Relaxed structures from a DFT study of interstitial H near the interface of amorphous Al2O3 on amorphous InGaZn4O7

They can include metastable forms and reference structures, such as a clean host or a free molecule. Learned potentials proposed many of the starting structures, and made any amorphous part.

A periodic cell (Al52Ga11HIn11O155Zn44, charge -1), relaxed in r2SCAN:
274
Lattice="11 0 0 0 11 0 0 0 25.5228" pbc="T T T"
Al 3.645 1.393 0.02
Zn 3.579 4.311 0.036
Zn 0.639 1.389 0.191
O 8.576 7.772 0.174
Zn 2.316 6.93 0.298
Al 10.647 4.592 0.366
Zn 5.059 8.814 0.388
Ga 6.634 0.545 0.453
Zn 10.544 7.887 0.47
O 7.096 9.803 0.525
In 7.557 5.916 0.654
O 3.157 8.837 0.761
H 6.207 5.129 1.445
O 3.076 5.599 1.387
Zn 8.71 2.126 1.485
O 5.945 7.529 1.512
O 3.927 1.885 1.695
O 10.549 1.508 1.842
O 6.822 1.329 2.083
O 10.934 4.47 2.14
O 0.883 7.58 2.1
In 7.756 8.525 2.121
In 5.843 3.275 2.217
O 8.006 3.691 2.287
Zn 4.559 6.523 2.359
Zn 1.436 5.693 2.554
O 8.71 6.623 2.597
Zn 2.387 8.855 2.611
Zn 10.777 10.851 2.786
Ga 3.085 0.952 3.038
O 9.571 9.362 2.968
O 1.726 10.646 3.059
Zn 0.367 2.779 3.184
O 4.848 4.886 3.361
Zn 10.48 7.646 3.514
O 3.812 7.9 3.63
In 8.992 4.816 3.679
O 6.996 9.637 3.689
Zn 6.338 0.663 3.85
O 4.429 10.992 3.838
O 2.183 2.393 3.862
O 5.55 2.538 4.362
O 1.988 5.453 4.442
Zn 5.285 8.974 4.408
In 3.479 3.821 4.648
Ga 8.688 10.036 4.623
O 10.332 0.164 4.797
O 10.272 3.359 4.758
Zn 5.75 5.761 4.842
O 0.953 8.377 4.853
O 9.989 6.31 5.063
Zn 2.639 7.29 5.072
Zn 1.103 10.329 5.119
O 7.589 5.041 5.305
O 7.722 0.474 5.375
O 6.372 7.398 5.565
Zn 4.315 0.515 5.708
In 0.435 4.831 5.758
O 8.943 8.655 5.829
Zn 9.476 1.604 5.897
Ga 8.146 6.871 5.915
O 4.67 4.652 6.11
O 2.458 0.216 6.202
In 6.486 3.251 6.165
O 5.1 9.759 6.2
In 10.791 7.961 6.589
O 1.875 3.576 6.679
O 3.287 7.717 6.841
Zn 6.679 10.801 6.893
O 5.423 1.467 7.034
Zn 1.541 1.657 6.984
O 8.24 2.495 7.144
Zn 5.363 8.142 7.219
O 0.61 6.169 7.44
Zn 2.833 9.587 7.417
O 10.742 1.485 7.599
O 0.816 9.432 7.567
O 8.75 6.881 7.744
Zn 4.705 5.117 7.981
O 6.277 4.042 8.217
Zn 2.369 6.8 8.239
O 6.794 9.645 8.435
Zn 9.733 2.878 8.531
Ga 2.009 3.827 8.529
O 5.615 6.766 8.532
Zn 4.261 1.182 8.559
Zn 0.078 10.845 8.631
Zn 7.018 2.34 8.762
Zn 7.326 5.631 8.83
O 2.601 2.117 8.91
Zn 10.27 5.733 8.927
O 3.879 10.297 8.92
O 3.144 5.12 9.142
In 8.374 8.511 9.13
O 8.822 4.483 9.341
O 0.425 4.008 9.415
O 9.538 10.145 9.695
O 5.711 1.403 9.922
O 2.42 7.705 9.887
O 8.584 2.049 10.063
Zn 5.721 10.236 10.062
O 10.457 7.146 10.248
O 1.188 10.977 10.26
O 7.546 7.093 10.418
Zn 5.539 7.293 10.385
In 2.866 9.615 10.679
Ga 8.576 0.379 10.812
In 2.165 1.706 10.98
Ga 8.44 3.69 11.085
Ga 1.097 7.267 11.051
Zn 3.48 5.123 11.204
O 4.788 8.854 11.248
O 6.62 3.913 11.338
Ga 5.431 2.481 11.371
Zn 0.418 4.409 11.364
Zn 10.803 9.993 11.392
O 7.184 10.386 11.356
O 3.733 3.202 11.551
Zn 8.996 6.954 11.718
O 3.504 0.321 11.807
O 9.617 4.948 11.835
O 4.95 6.149 11.934
O 1.71 5.772 12.048
O 1.201 8.817 12.036
O 9.791 0.428 12.182
O 0.737 2.673 12.155
O 9.401 8.65 12.642
Zn 6.482 5.315 12.751
O 8.463 2.652 12.87
Zn 4.738 7.848 12.968
Zn 7.742 9.579 13.01
O 5.648 1.629 13.115
Ga 10.19 1.993 13.115
Al 4.135 0.541 13.407
O 8.003 6.237 13.602
Zn 0.014 8.592 13.675
Zn 9.668 5.291 13.782
O 3.011 7.536 13.863
Zn 4.303 3.279 13.995
Al 2.002 6.076 14.004
Ga 7.114 2.435 14.094
Zn 1.577 2.694 14.134
O 6.336 8.32 14.097
O 2.724 4.436 14.215
O 0.219 6.68 14.215
O 3.2 1.669 14.278
O 6.181 4.082 14.31
O 4.228 9.989 14.319
O 0.204 1.259 14.409
O 10.534 3.742 14.377
O 7.208 10.629 14.595
O 1.239 9.633 14.815
Al 2.858 8.926 14.923
Al 7.568 7.314 14.959
Al 5.783 9.758 15.243
Al 0.366 0.003 15.538
O 7.792 1.891 15.744
O 9.035 7.832 15.828
O 9.712 10.426 15.937
Al 8.125 0.184 15.959
Al 5.888 4.775 16.032
O 4.345 5.702 15.993
O 1.821 6.011 15.972
Al 0.187 6.714 16.041
O 4.582 3.251 16.126
Al 10.755 3.78 16.097
Al 2.966 4.434 16.123
O 1.49 3.257 16.24
O 6.828 6.37 16.227
O 5.319 0.162 16.536
O 10.095 5.425 16.575
O 3.181 8.428 16.572
O 6.343 8.896 16.693
O 0.902 0.53 17.047
O 7.384 4.152 16.955
O 0.329 8.2 17.047
Al 9.726 8.969 16.951
Al 4.824 1.786 17.077
O 9.843 2.862 17.219
Al 3.5 6.491 17.392
Al 1.609 1.997 17.512
Al 7.949 2.535 17.506
Al 8.519 5.385 17.512
O 7.726 0.009 17.703
Al 6.407 7.462 17.794
Al 1.92 8.665 17.813
O 3.276 1.532 17.917
O 3.059 4.725 17.911
Al 6.066 10.248 17.967
O 6.151 2.334 18.18
O 5.01 6.558 18.426
O 7.768 6.607 18.566
O 2.407 7.202 18.602
O 9.464 9.421 18.649
O 2.207 10.043 18.829
O 1.079 2.938 18.903
O 8.772 1.898 19.07
Al 10.182 3.074 19.076
O 9.144 4.569 19.06
O 5.976 8.823 19.074
Al 8.929 0.136 19.221
Al 3.316 0.351 19.244
O 5.076 0.135 19.311
Al 2.491 4.189 19.47
Al 5.716 3.091 19.697
O 6.434 4.683 20.031
O 1.107 5.303 20.029
Al 9.985 8.48 20.04
O 3.914 3.092 20.074
Al 8.172 5.608 20.143
Al 5.176 5.927 20.073
O 0.714 8.412 20.125
O 10.66 0.254 20.238
Al 2.007 6.961 20.312
Al 1.165 10.144 20.415
O 9.351 6.957 20.454
O 7.738 10.813 20.532
O 3.545 5.575 20.606
Al 5.034 8.635 20.567
O 2.435 0.42 20.788
Al 6.092 0.346 20.853
O 10.506 3.041 20.91
O 3.297 8.335 20.952
O 5.88 2.067 21.125
O 5.845 7.148 21.186
Al 0.536 4.383 21.391
Al 10.727 1.44 21.639
O 9.468 9.162 21.603
O 5.289 9.984 21.648
Al 4.226 2.621 21.821
O 2.145 3.773 22.01
O 8.351 5.537 22.014
O 1.805 6.639 22.113
Al 9.007 7.29 22.177
Al 8.4 10.491 22.199
O 0.923 10.065 22.348
O 9.225 1.124 22.488
Al 3.26 5.33 22.49
Al 2.327 0.325 22.588
Al 2.949 8.072 22.726
O 3.943 1.153 22.773
O 4.683 4.08 22.755
O 1.036 1.624 22.899
O 10.771 4.808 22.947
O 6.832 0.33 22.985
O 7.619 7.876 23.048
O 4.177 6.83 23.133
Al 5.945 7.187 23.108
O 10.421 7.488 23.254
O 7.566 3.365 23.364
Al 8.935 4.588 23.35
Al 10.608 9.297 23.383
Al 5.055 10.547 23.377
O 3.238 9.836 23.458
Al 7.92 1.654 23.551
Al 0.801 6.356 23.649
Al 1.562 3.294 23.743
O 8.962 9.939 23.852
Al 6.009 4.133 23.962
O 2.259 5.094 24.067
O 5.744 8.871 24.085
O 6.432 5.815 24.215
O 1.914 7.865 24.199
Al 7.7 8.901 24.55
O 2.877 2.715 24.756
Al 2.099 9.57 25.002
O 5.016 0.348 25.084
O 0.295 3.172 25.065
O 9.047 4.796 25.125
O 0.281 9.524 25.088
O 8.067 1.477 25.27
O 0.347 6.143 25.424
O 2.199 0.317 25.465
O 5.4 3.443 25.479

A periodic cell (Al52Ga11HIn11O155Zn44, charge +1), relaxed in r2SCAN:
274
Lattice="11 0 0 0 11 0 0 0 25.5228" pbc="T T T"
Al 3.621 1.339 0.039
Zn 3.554 4.387 0.046
O 8.53 7.725 0.149
O 5.51 3.899 0.169
Zn 2.251 6.952 0.331
Zn 0.699 1.503 0.372
Al 10.656 4.569 0.359
Zn 5.099 8.613 0.378
Ga 6.648 0.494 0.521
Zn 10.398 7.658 0.64
O 7.029 9.727 0.569
In 7.51 5.783 0.654
O 3.21 8.818 0.78
O 2.977 5.609 1.43
O 6 7.183 1.442
Zn 8.612 2.303 1.452
O 3.939 1.862 1.697
O 10.435 1.567 1.872
O 6.863 1.368 2.125
O 7.749 3.991 2.071
O 10.849 4.465 2.141
O 0.831 7.59 2.099
In 7.73 8.44 2.127
In 5.683 3.195 2.289
Zn 4.438 6.517 2.402
O 8.75 6.606 2.508
Zn 1.355 5.695 2.596
Zn 2.346 8.894 2.639
O 9.533 9.388 2.93
O 1.684 10.689 2.922
Zn 10.753 10.91 2.886
Ga 3.047 0.947 3.062
Zn 0.335 2.79 3.219
O 4.851 4.876 3.332
In 8.948 4.836 3.641
Zn 10.479 7.723 3.601
O 3.769 7.911 3.623
O 6.93 9.578 3.643
O 2.165 2.431 3.811
O 4.399 10.979 3.828
Zn 6.298 0.628 3.859
O 5.482 2.514 4.387
O 1.945 5.461 4.453
Zn 5.242 8.96 4.454
Ga 8.621 10.019 4.59
O 10.189 3.367 4.722
In 3.417 3.84 4.701
O 10.275 0.158 4.824
Zn 5.723 5.757 4.843
O 0.912 8.376 4.88
O 9.958 6.284 5.039
Zn 2.593 7.302 5.096
O 7.658 0.439 5.35
O 7.557 5.03 5.264
Zn 0.939 10.29 5.409
O 6.342 7.394 5.569
Zn 4.298 0.54 5.703
O 8.936 8.614 5.728
In 0.379 4.819 5.768
Zn 9.434 1.583 5.925
Ga 8.115 6.864 5.917
O 4.654 4.664 6.109
O 2.45 0.248 6.186
In 6.457 3.244 6.184
O 5.051 9.766 6.216
O 1.861 3.587 6.655
In 10.719 7.916 6.655
O 3.275 7.728 6.839
Zn 6.643 10.809 6.918
O 5.406 1.468 7.035
Zn 1.557 1.661 7.046
O 8.21 2.475 7.14
Zn 5.388 8.166 7.263
O 0.598 6.149 7.445
O 0.763 9.523 7.42
Zn 2.884 9.604 7.399
O 10.731 1.495 7.584
O 8.787 6.934 7.722
Zn 4.697 5.12 7.993
O 6.265 4.04 8.211
Zn 2.372 6.794 8.231
O 6.769 9.597 8.413
Zn 9.731 2.874 8.542
Ga 1.998 3.847 8.524
O 5.617 6.758 8.54
Zn 4.261 1.196 8.582
Zn 0.07 10.857 8.64
Zn 7.018 2.355 8.791
O 2.587 2.129 8.888
Zn 7.308 5.622 8.876
O 3.872 10.31 8.926
Zn 10.264 5.721 8.964
O 3.134 5.133 9.138
In 8.361 8.518 9.197
O 8.808 4.476 9.33
O 0.415 4.003 9.412
O 9.543 10.155 9.683
O 2.35 7.752 9.841
O 5.718 1.392 9.93
O 8.586 2.048 10.065
Zn 5.706 10.227 10.066
O 10.431 7.166 10.24
O 1.182 10.978 10.25
O 7.537 7.062 10.427
Zn 5.529 7.278 10.399
In 2.858 9.615 10.69
Ga 8.577 0.379 10.815
In 2.159 1.705 10.978
Ga 1.076 7.277 11.048
Ga 8.439 3.682 11.102
Zn 3.472 5.113 11.227
O 4.774 8.842 11.243
O 6.615 3.912 11.324
O 7.215 10.315 11.307
Ga 5.426 2.479 11.378
Zn 0.426 4.401 11.375
Zn 10.804 10.003 11.414
O 3.723 3.192 11.517
Zn 8.988 6.945 11.744
O 3.501 0.321 11.804
O 9.621 4.944 11.826
O 4.944 6.139 11.94
O 1.705 5.781 12.033
O 1.201 8.82 12.042
O 9.779 0.428 12.191
O 0.734 2.666 12.155
O 9.409 8.646 12.642
Zn 6.478 5.304 12.756
O 8.457 2.647 12.867
Zn 4.737 7.841 12.975
Zn 7.749 9.574 13.01
O 5.653 1.617 13.108
Ga 10.189 1.993 13.13
Al 4.135 0.534 13.406
O 8.008 6.227 13.597
Zn 0.017 8.583 13.687
Zn 9.672 5.279 13.783
O 3.011 7.53 13.863
Zn 4.309 3.272 14.022
Al 2.004 6.074 14.007
Ga 7.114 2.422 14.097
Zn 1.583 2.682 14.135
O 6.341 8.309 14.093
O 2.722 4.432 14.212
O 0.22 6.665 14.217
O 3.209 1.666 14.283
O 6.181 4.07 14.313
O 4.229 9.979 14.314
O 0.216 1.244 14.406
O 10.521 3.717 14.374
O 7.212 10.622 14.59
O 1.239 9.618 14.834
Al 2.861 8.918 14.925
Al 7.574 7.305 14.956
Al 5.786 9.748 15.232
Al 0.372 10.997 15.547
O 7.795 1.881 15.747
O 9.039 7.825 15.832
O 9.717 10.42 15.947
Al 8.129 0.174 15.958
Al 5.889 4.764 16.036
O 4.351 5.698 15.996
O 1.825 6.011 15.98
Al 0.184 6.702 16.043
O 4.584 3.248 16.136
Al 10.747 3.763 16.093
Al 2.964 4.435 16.126
O 1.487 3.258 16.244
O 6.848 6.352 16.23
O 5.319 0.154 16.53
O 10.088 5.41 16.562
O 3.19 8.414 16.575
O 6.338 8.882 16.686
O 7.377 4.134 16.966
Al 9.73 8.962 16.956
O 0.905 0.527 17.058
Al 4.827 1.778 17.076
O 0.326 8.181 17.063
O 9.847 2.844 17.226
Al 3.501 6.494 17.388
Al 1.607 1.999 17.512
Al 7.952 2.52 17.508
Al 8.508 5.382 17.491
O 7.727 10.997 17.708
Al 6.41 7.452 17.789
Al 1.922 8.649 17.803
O 3.277 1.537 17.924
O 3.064 4.725 17.918
Al 6.065 10.231 17.947
O 6.153 2.313 18.193
O 5.01 6.558 18.43
O 7.764 6.594 18.565
O 2.414 7.2 18.618
O 9.476 9.422 18.662
O 2.198 10.026 18.828
O 1.085 2.935 18.916
O 8.775 1.888 19.084
Al 10.182 3.069 19.076
O 9.154 4.567 19.055
O 5.988 8.82 19.078
Al 8.927 0.128 19.223
Al 3.308 0.337 19.225
O 5.065 0.113 19.294
Al 2.494 4.176 19.463
Al 5.727 3.085 19.701
O 6.437 4.679 20.046
Al 9.991 8.477 20.045
O 3.93 3.103 20.1
O 1.127 5.293 20.063
Al 8.166 5.595 20.119
Al 5.178 5.926 20.069
O 0.715 8.394 20.164
O 10.676 0.24 20.274
Al 2.018 6.955 20.324
Al 1.181 10.13 20.405
O 9.312 6.974 20.459
O 3.558 5.585 20.639
Al 5.034 8.643 20.564
O 7.751 10.802 20.558
Al 6.087 0.328 20.792
O 2.453 0.402 20.785
O 10.504 3.031 20.925
O 3.301 8.346 20.977
O 5.895 2.042 21.133
O 5.835 7.151 21.194
Al 0.553 4.352 21.405
O 9.518 9.182 21.632
Al 10.726 1.437 21.654
O 5.307 9.994 21.657
Al 4.256 2.621 21.836
O 2.171 3.767 22.043
O 8.349 5.506 22.014
O 1.819 6.646 22.146
Al 8.982 7.235 22.174
Al 8.396 10.487 22.229
O 0.975 10.022 22.376
O 9.229 1.123 22.531
Al 3.274 5.338 22.502
Al 2.349 0.321 22.572
Al 2.945 8.077 22.74
O 3.954 1.153 22.79
O 4.697 4.074 22.813
O 1.06 1.608 22.909
O 10.779 4.782 22.962
O 7.621 7.948 22.986
O 6.864 0.283 23.065
Al 5.952 7.223 23.079
O 4.182 6.843 23.179
O 10.405 7.433 23.241
Al 10.59 9.217 23.22
Al 8.944 4.552 23.338
O 7.537 3.356 23.415
Al 5.09 10.566 23.386
O 3.274 9.847 23.497
Al 7.909 1.644 23.583
Al 0.796 6.326 23.646
Al 1.626 3.261 23.751
O 9.027 9.918 23.902
Al 6.025 4.21 23.991
O 2.273 5.098 24.09
O 5.755 8.859 24.1
O 6.519 5.876 24.192
O 1.871 7.917 24.226
Al 7.704 8.887 24.542
O 2.975 2.727 24.785
Al 2.188 9.57 25.007
O 5.047 0.403 25.096
O 0.383 3.182 25.096
O 9.057 4.734 25.123
O 0.251 9.451 25.103
O 8.05 1.456 25.308
O 0.342 6.117 25.421
H 10.662 10.156 25.409
O 2.143 0.31 25.494

A periodic cell (Al52Ga11HIn11O155Zn44, net moment 1 μB), relaxed in r2SCAN:
274
Lattice="11 0 0 0 11 0 0 0 25.5228" pbc="T T T"
Al 3.633 1.353 0.033
Zn 3.551 4.422 0.028
O 5.534 3.954 0.147
O 8.458 7.665 0.122
Al 10.65 4.523 0.342
Zn 0.694 1.476 0.386
Zn 2.152 7.01 0.419
Zn 5.088 8.6 0.389
Ga 6.651 0.489 0.524
In 7.419 5.725 0.594
O 7.027 9.719 0.571
Zn 10.244 7.42 0.844
O 3.205 8.838 0.787
O 2.97 5.619 1.416
Zn 8.601 2.316 1.454
O 5.997 7.164 1.455
O 3.953 1.875 1.688
O 10.416 1.559 1.861
O 6.865 1.381 2.119
O 7.728 4.031 2.06
O 10.855 4.438 2.125
O 0.86 7.559 2.107
In 7.725 8.422 2.127
In 5.671 3.202 2.302
Zn 4.418 6.512 2.413
O 8.92 6.653 2.462
Zn 1.371 5.641 2.62
Zn 2.356 8.905 2.664
O 9.534 9.386 2.937
O 1.686 10.697 2.906
Zn 10.752 10.911 2.886
Ga 3.053 0.953 3.054
Zn 0.331 2.766 3.225
O 4.837 4.874 3.343
In 8.975 4.849 3.619
Zn 10.506 7.739 3.633
O 3.775 7.914 3.633
O 6.938 9.566 3.646
O 2.168 2.428 3.807
O 4.411 10.978 3.81
Zn 6.317 0.626 3.852
O 5.482 2.503 4.4
O 1.944 5.46 4.479
Zn 5.239 8.977 4.458
Ga 8.635 10.017 4.598
O 10.184 3.361 4.72
In 3.413 3.834 4.734
O 10.288 0.159 4.829
Zn 5.724 5.773 4.841
O 0.937 8.394 4.884
O 9.958 6.298 5.059
Zn 2.602 7.291 5.109
O 7.565 5.045 5.231
O 7.665 0.439 5.346
Zn 0.958 10.312 5.42
O 6.357 7.406 5.575
Zn 4.326 0.59 5.679
In 0.369 4.811 5.795
O 8.945 8.633 5.77
Zn 9.45 1.605 5.907
Ga 8.133 6.867 5.921
O 4.677 4.675 6.117
O 2.48 0.273 6.18
In 6.479 3.263 6.177
O 5.037 9.786 6.223
O 1.891 3.593 6.669
In 10.747 7.934 6.663
O 3.3 7.728 6.846
Zn 6.648 10.816 6.914
O 5.431 1.482 7.049
Zn 1.568 1.672 7.046
O 8.226 2.483 7.137
Zn 5.405 8.166 7.255
O 0.802 9.538 7.425
Zn 2.943 9.625 7.366
O 0.615 6.167 7.465
O 10.745 1.501 7.588
O 8.774 6.914 7.737
Zn 4.714 5.128 7.997
O 6.286 4.05 8.217
Zn 2.39 6.806 8.241
O 6.772 9.606 8.413
Zn 9.737 2.886 8.531
Ga 2.015 3.855 8.535
O 5.627 6.767 8.549
Zn 4.268 1.205 8.577
Zn 0.082 10.863 8.638
Zn 7.021 2.349 8.776
O 2.605 2.139 8.917
Zn 7.328 5.635 8.863
O 3.887 10.32 8.934
Zn 10.281 5.725 8.963
O 3.155 5.136 9.158
In 8.366 8.52 9.175
O 8.824 4.482 9.341
O 0.433 4.008 9.429
O 9.552 10.152 9.687
O 5.722 1.401 9.935
O 2.378 7.743 9.866
O 8.592 2.05 10.062
Zn 5.713 10.233 10.063
O 10.448 7.161 10.256
O 1.187 10.981 10.258
O 7.546 7.079 10.436
Zn 5.54 7.289 10.403
In 2.864 9.623 10.684
Ga 8.586 0.381 10.81
In 2.163 1.712 10.987
Ga 8.447 3.686 11.095
Ga 1.091 7.276 11.06
Zn 3.483 5.12 11.22
O 6.625 3.914 11.334
O 4.781 8.852 11.252
O 7.214 10.336 11.315
Ga 5.439 2.48 11.382
Zn 0.433 4.405 11.382
Zn 10.809 9.999 11.408
O 3.742 3.202 11.577
Zn 8.999 6.95 11.739
O 3.497 0.325 11.815
O 9.627 4.943 11.837
O 4.951 6.146 11.947
O 1.715 5.782 12.052
O 1.205 8.823 12.051
O 9.785 0.427 12.191
O 0.74 2.668 12.171
O 9.409 8.646 12.656
Zn 6.487 5.309 12.753
O 8.458 2.645 12.871
Zn 4.734 7.846 12.974
Zn 7.749 9.578 13.005
O 5.655 1.612 13.115
Ga 10.188 1.991 13.13
Al 4.135 0.537 13.413
O 8.009 6.228 13.604
Zn 0.021 8.585 13.688
Zn 9.672 5.281 13.786
O 3.012 7.531 13.873
Zn 4.296 3.284 13.976
Al 2.005 6.074 14.009
Ga 7.112 2.425 14.096
Zn 1.58 2.676 14.142
O 6.34 8.313 14.094
O 2.71 4.429 14.224
O 0.223 6.667 14.229
O 3.211 1.666 14.296
O 6.175 4.07 14.308
O 4.228 9.981 14.32
O 0.205 1.247 14.419
O 10.516 3.721 14.383
O 7.212 10.622 14.592
O 1.24 9.622 14.841
Al 2.861 8.921 14.93
Al 7.569 7.306 14.957
Al 5.787 9.748 15.231
Al 0.366 10.995 15.554
O 7.791 1.881 15.749
O 9.029 7.82 15.843
O 9.712 10.416 15.949
Al 8.126 0.174 15.959
Al 5.881 4.762 16.028
O 4.343 5.693 15.991
O 1.831 6.015 15.995
O 4.58 3.247 16.129
Al 10.744 3.761 16.099
Al 2.968 4.421 16.126
Al 0.188 6.7 16.052
O 1.482 3.253 16.25
O 6.83 6.354 16.223
O 5.316 0.153 16.532
O 10.092 5.409 16.574
O 3.184 8.414 16.579
O 6.339 8.884 16.685
O 7.376 4.137 16.96
Al 9.723 8.959 16.958
O 0.892 0.527 17.068
Al 4.821 1.779 17.067
O 0.321 8.183 17.063
O 9.839 2.845 17.232
Al 3.481 6.487 17.375
Al 1.601 1.996 17.519
Al 7.944 2.521 17.507
Al 8.508 5.38 17.495
O 7.722 0 17.709
Al 6.396 7.448 17.78
Al 1.916 8.646 17.809
O 3.273 1.531 17.918
O 3.058 4.715 17.918
Al 6.061 10.233 17.949
O 6.146 2.314 18.184
O 4.995 6.554 18.417
O 7.751 6.591 18.559
O 2.404 7.192 18.614
O 9.466 9.423 18.66
O 2.203 10.024 18.826
O 1.076 2.933 18.92
O 8.763 1.89 19.087
Al 10.172 3.068 19.082
O 9.145 4.568 19.06
O 5.969 8.816 19.069
Al 8.922 0.129 19.225
Al 3.311 0.337 19.225
O 5.067 0.114 19.302
Al 2.485 4.178 19.467
Al 5.719 3.079 19.695
O 6.424 4.676 20.037
Al 9.984 8.484 20.046
O 3.922 3.095 20.087
O 1.108 5.292 20.06
Al 8.154 5.601 20.119
Al 5.161 5.919 20.053
O 0.708 8.393 20.139
O 10.673 0.24 20.263
Al 2.002 6.954 20.321
O 9.296 6.984 20.45
Al 1.18 10.125 20.405
O 3.54 5.577 20.625
Al 5.014 8.639 20.554
O 7.747 10.791 20.557
Al 6.087 0.322 20.814
O 2.45 0.405 20.778
O 10.494 3.025 20.927
O 3.283 8.343 20.973
O 5.886 2.041 21.127
O 5.817 7.145 21.171
Al 0.541 4.351 21.406
O 9.527 9.184 21.634
Al 10.724 1.428 21.653
O 5.296 9.978 21.657
Al 4.239 2.611 21.821
O 2.162 3.757 22.023
O 8.347 5.509 22.002
O 1.804 6.646 22.141
Al 8.981 7.241 22.17
Al 8.392 10.468 22.232
O 0.977 10.008 22.35
O 9.228 1.107 22.529
Al 3.257 5.337 22.492
Al 2.346 0.308 22.566
Al 2.927 8.072 22.744
O 3.952 1.142 22.775
O 4.681 4.07 22.782
O 1.064 1.598 22.897
O 7.602 7.965 22.949
O 6.851 0.282 23.036
O 10.766 4.781 22.956
Al 5.938 7.227 23.05
O 4.171 6.838 23.157
O 10.399 7.431 23.236
Al 10.595 9.217 23.248
Al 8.938 4.546 23.323
O 7.528 3.347 23.38
Al 5.08 10.556 23.387
O 3.266 9.84 23.494
Al 7.902 1.637 23.572
Al 1.64 3.249 23.745
Al 0.79 6.332 23.661
Al 6.013 4.202 23.944
O 9.004 9.904 23.904
O 2.254 5.086 24.071
O 6.512 5.868 24.122
O 5.744 8.848 24.104
O 1.869 7.903 24.237
Al 7.686 8.867 24.536
O 3.014 2.744 24.76
O 0.279 9.509 25.041
Al 2.18 9.579 25.01
O 5.054 0.407 25.085
O 0.396 3.152 25.079
O 9.043 4.7 25.11
O 8.034 1.464 25.296
O 0.313 6.089 25.425
H 10.678 10.166 25.414
O 2.166 0.327 25.484
